Relaxed point defects in Zr4CN3 (R-3m)

Each is one defect in a periodic cell, named by the atoms that it adds and removes. Nearby atoms may have rearranged, and its site needn't be the most stable one. Unless it was free, the lattice is the bulk crystal's, which may come from another functional.

Cd in place of one Zr atom (C9CdN27Zr35), relaxed in r2SCAN:
72
Lattice="9.8 0 0 -4.9 -8.4871 0 13.0667 7.5441 -10.6716" pbc="T T T"
C 8.171 -0.941 -10.66
C 11.436 -0.942 -10.667
C 9.802 1.887 -10.667
C 16.338 1.887 -10.665
C 14.703 4.719 -10.665
C 17.969 4.716 -10.667
Zr 11.449 0.952 -9.362
Zr 14.691 0.951 -9.369
Zr 13.069 3.76 -9.369
Zr 6.536 -1.885 -9.337
Zr 17.97 0.947 -9.345
Zr 16.341 3.776 -9.332
Zr 19.602 3.775 -9.341
Zr 14.705 6.602 -9.345
Zr 17.971 6.601 -9.341
N 4.906 -2.826 -7.953
N 11.434 -2.824 -7.957
N 9.879 0.045 -7.983
N 13.07 0.005 -7.954
N 16.263 0.045 -7.986
N 8.171 2.827 -7.957
N 11.44 2.829 -7.954
N 14.699 2.828 -7.963
N 13.07 5.574 -7.986
Cd 8.169 -0.942 -6.711
Zr 3.271 -3.77 -6.635
Zr 6.54 -3.774 -6.645
Zr 9.803 -3.775 -6.639
Zr 4.902 -0.936 -6.645
Zr 11.438 -0.943 -6.643
Zr 6.532 1.89 -6.639
Zr 9.802 1.89 -6.643
Zr 13.077 1.892 -6.635
N 1.638 -4.712 -5.332
N 8.164 -4.702 -5.338
N 3.269 -1.879 -5.334
N 6.492 -1.91 -5.281
N 9.847 -1.904 -5.283
N 4.91 0.934 -5.338
N 11.429 0.94 -5.34
N 8.174 0.993 -5.283
N 9.808 3.771 -5.334
Zr 3.266 -5.616 -4.004
Zr 1.67 -2.851 -4.004
Zr 4.866 -2.849 -4.005
Zr 8.175 -2.832 -4.025
Zr 6.535 0.008 -4.025
Zr 9.802 0.001 -4.026
Zr 13.072 0.013 -4.028
Zr 11.447 2.827 -4.028
Zr 14.694 2.826 -4.043
N 3.274 -3.768 -2.669
N 6.538 -3.76 -2.722
N 9.799 -3.76 -2.723
N 4.912 -0.945 -2.722
N 8.169 -0.942 -2.722
N 11.429 -0.943 -2.72
N 6.544 1.879 -2.723
N 9.798 1.882 -2.72
N 13.07 1.888 -2.71
Zr 3.276 -7.552 -1.321
Zr -3.262 -7.541 -1.322
Zr -0.004 -7.541 -1.333
Zr -1.633 -4.721 -1.333
Zr 1.64 -4.712 -1.335
Zr 4.903 -4.71 -1.322
Zr -0.002 -1.874 -1.321
Zr 3.273 -1.886 -1.322
Zr 6.542 -1.881 -1.322
C 0.004 -5.656 -0.016
C -1.63 -2.826 -0.002
C 6.538 0.002 -0.002

Cd in place of one C atom (C8CdN27Zr36), relaxed in r2SCAN:
72
Lattice="9.8 0 0 -4.9 -8.4871 0 13.0667 7.5441 -10.6716" pbc="T T T"
Cd 8.17 -0.941 -10.67
C 11.433 -0.941 -10.668
C 9.802 1.884 -10.668
C 13.07 1.888 -10.664
Zr 13.072 -1.871 -9.354
Zr 11.424 0.938 -9.352
Zr 14.715 0.938 -9.35
Zr 9.815 3.769 -9.354
Zr 13.07 3.787 -9.35
Zr 16.326 3.768 -9.348
Zr 6.361 -1.985 -9.171
Zr 9.983 -1.985 -9.166
Zr 8.173 1.151 -9.166
N 13.068 0.009 -7.952
N 11.442 2.826 -7.952
N 14.699 2.828 -7.961
N 4.859 -2.852 -7.91
N 8.167 -2.849 -7.928
N 11.482 -2.849 -7.914
N 6.517 0.01 -7.928
N 9.826 0.015 -7.922
N 8.174 2.881 -7.914
Zr 8.17 -0.941 -6.664
Zr 13.074 1.89 -6.659
Zr 3.269 -3.771 -6.635
Zr 6.552 -3.781 -6.617
Zr 9.789 -3.786 -6.625
Zr 4.902 -0.923 -6.617
Zr 11.446 -0.922 -6.615
Zr 6.516 1.883 -6.625
Zr 9.824 1.886 -6.615
N 1.638 -4.713 -5.334
N 4.905 -4.699 -5.331
N 3.283 -1.89 -5.331
N 6.532 -1.887 -5.338
N 9.801 -1.88 -5.335
N 8.172 0.94 -5.335
N 11.442 0.948 -5.331
N 14.691 0.95 -5.338
N 13.068 3.761 -5.338
Zr 8.15 -2.825 -4.054
Zr 6.528 -0.017 -4.054
Zr 13.072 -0.016 -4.052
Zr 11.422 2.841 -4.052
Zr 4.9 -2.829 -4.009
Zr 11.457 -2.822 -4.044
Zr 9.804 0.002 -4.005
Zr 8.185 2.846 -4.044
Zr 14.705 2.832 -4.036
N 9.8 -3.82 -2.755
N 6.492 1.91 -2.755
N 13.115 1.914 -2.759
N 3.274 -3.768 -2.709
N 6.532 -3.765 -2.717
N 8.147 -0.954 -2.747
N 11.457 -0.95 -2.741
N 4.905 -0.948 -2.717
N 9.806 1.91 -2.741
Zr 9.801 -2.09 -1.503
Zr 7.991 1.046 -1.503
Zr 11.612 1.046 -1.499
Zr 0.002 -7.555 -1.315
Zr -1.642 -4.708 -1.315
Zr 1.647 -4.707 -1.321
Zr 4.904 -4.726 -1.319
Zr 3.259 -1.877 -1.319
Zr 6.549 -1.877 -1.317
C 3.269 -5.655 0.001
C -1.628 -2.824 -0.001
C 1.637 -2.828 0.001
C 4.903 -2.827 -0.005
C 6.541 0.002 -0.001

Cd in place of one N atom (C9CdN26Zr36), relaxed in r2SCAN:
72
Lattice="9.8 0 0 -4.9 -8.4871 0 13.0667 7.5441 -10.6716" pbc="T T T"
C 11.432 -0.939 -10.668
C 9.803 1.882 -10.668
C 8.185 -0.933 -10.645
C 14.687 -0.936 -10.647
C 16.336 1.933 -10.617
C 11.433 4.7 -10.647
C 14.742 4.694 -10.617
C 17.927 4.692 -10.613
Zr 11.436 0.944 -9.368
Zr 21.234 6.601 -9.378
Zr 9.807 -1.871 -9.317
Zr 13.066 -1.872 -9.322
Zr 8.183 0.941 -9.317
Zr 14.686 0.939 -9.329
Zr 9.812 3.765 -9.322
Zr 13.057 3.762 -9.329
Zr 16.333 3.772 -9.312
N 4.901 -2.828 -7.951
N 8.16 -2.823 -7.954
N 6.535 -0.008 -7.954
N 9.803 0.002 -7.957
N 13.059 -0.006 -7.963
N 11.425 2.825 -7.963
N 14.703 2.831 -7.954
N 11.437 -2.823 -7.939
N 8.174 2.829 -7.939
Zr 6.527 -3.765 -6.672
Zr 9.809 -3.77 -6.658
Zr 4.903 -0.952 -6.672
Zr 11.429 -0.952 -6.67
Zr 6.54 1.892 -6.658
Zr 9.79 1.886 -6.67
Zr 13.069 1.888 -6.678
Zr 3.26 -3.776 -6.628
Zr 8.167 -0.943 -6.604
N 6.502 -1.904 -5.376
N 9.828 -1.902 -5.377
N 8.166 0.975 -5.377
N 11.499 0.981 -5.405
N 14.633 0.977 -5.403
N 13.062 3.697 -5.403
N 1.644 -4.709 -5.334
N 4.891 -4.708 -5.344
N 3.268 -1.897 -5.344
Zr 8.163 -3.029 -4.165
Zr 6.358 0.097 -4.165
Zr 9.971 0.099 -4.16
Zr 4.925 -2.814 -4.017
Zr 11.407 -2.811 -4.024
Zr 13.067 -0.022 -4.02
Zr 8.169 2.797 -4.024
Zr 11.415 2.84 -4.02
Zr 14.719 2.84 -4.031
N 1.613 -6.559 -2.71
N 4.919 -6.56 -2.7
N 0.026 -3.81 -2.71
N 3.266 -3.773 -2.739
N 6.508 -3.808 -2.709
N 1.678 -0.947 -2.7
N 4.856 -0.946 -2.709
Cd 8.167 -0.943 -2.68
N 13.067 1.886 -2.731
Zr 1.617 -4.724 -1.316
Zr 4.915 -4.723 -1.323
Zr 8.166 -4.694 -1.322
Zr 3.267 -1.869 -1.323
Zr 4.918 0.932 -1.322
Zr 11.417 0.933 -1.324
Zr 3.269 -7.346 -1.204
Zr 0.172 -1.983 -1.204
Zr 6.364 -1.984 -1.21
C -0.003 -5.66 -0.003
